Relaxed structures: Cmcm ScGe(010) on I-42m Cu2WS4(001)

2 cells of ScGe(010) on 1 of Cu2WS4(001), with [10-1] along [100]; the film is strained by +1.6% and −4.8% in the plane and +1.1% along its normal. The learned potential PET-MAD placed the film on the substrate, for up to three pairs of terminations. DFT then relaxed up to 6 Å on each side of the interface, with the rest of the substrate held and the rest of the film rigid, and the same atoms of each slab alone.

The interface (8 Cu, 12 Ge, 16 S, 12 Sc and 4 W atoms), relaxed in r2SCAN+rVV10:
52
Lattice="5.3975 0 0 0 5.3975 0 0 0 46.08" pbc="T T F"
S 1.407 1.408 6.696
S 3.988 3.987 6.696
Cu 2.697 0 7.995
Cu 0 2.694 7.999
W 2.698 2.698 7.983
S 3.982 1.41 9.282
S 1.409 3.984 9.282
S 1.288 1.288 11.814
S 4.109 4.109 11.814
W 0 0 13.102
Cu 2.699 0 13.102
Cu 0 2.699 13.102
S 4.109 1.288 14.391
S 1.288 4.109 14.391
S 1.411 1.411 16.866
S 3.987 3.987 16.866
Cu 2.699 0 18.155
Cu 0 2.699 18.155
W 2.699 2.699 18.155
S 3.987 1.411 19.443
S 1.411 3.987 19.443
S 1.305 1.301 21.929
S 4.088 4.084 21.929
Cu 5.395 2.692 23.192
Cu 2.696 5.391 23.193
W 5.395 5.391 23.201
S 4.055 1.333 24.532
S 1.337 4.051 24.533
Sc 5.393 5.391 26.386
Sc 2.694 2.693 26.46
Ge 5.393 2.692 27.156
Ge 2.694 5.392 27.156
Ge 4.042 1.345 28.877
Ge 1.346 4.04 28.877
Sc 1.341 1.34 29.397
Sc 4.046 4.045 29.397
Sc 4.042 1.343 31.647
Sc 1.343 4.042 31.647
Ge 1.343 1.344 32.158
Ge 4.042 4.043 32.158
Ge 2.691 2.689 33.966
Ge 5.39 5.387 33.966
Sc 5.391 2.688 34.476
Sc 2.692 5.387 34.476
Sc 2.687 2.69 36.724
Sc 5.386 5.388 36.724
Ge 5.383 2.691 37.211
Ge 2.685 5.39 37.211
Ge 4.032 1.338 39.115
Ge 1.333 4.037 39.115
Sc 1.334 1.339 39.402
Sc 4.032 4.037 39.402

The strained slab of Cmcm ScGe(010) alone (12 Ge and 12 Sc atoms), relaxed in r2SCAN+rVV10:
24
Lattice="5.3975 0 0 0 5.3975 0 0 0 25.92" pbc="T T F"
Sc 2.687 2.687 6.594
Sc 5.386 5.385 6.594
Ge 5.386 2.687 6.85
Ge 2.687 5.386 6.852
Ge 4.037 1.337 8.811
Ge 1.339 4.036 8.811
Sc 1.339 1.337 9.279
Sc 4.038 4.035 9.28
Sc 4.037 1.335 11.547
Sc 1.338 4.034 11.547
Ge 1.338 1.335 12.059
Ge 4.036 4.034 12.059
Ge 2.686 2.68 13.867
Ge 5.385 5.379 13.867
Sc 5.385 2.679 14.377
Sc 2.687 5.378 14.377
Sc 2.682 2.681 16.625
Sc 5.38 5.38 16.625
Ge 5.378 2.683 17.112
Ge 2.68 5.381 17.112
Ge 4.026 1.329 19.016
Ge 1.328 4.028 19.016
Sc 1.329 1.33 19.303
Sc 4.027 4.029 19.303
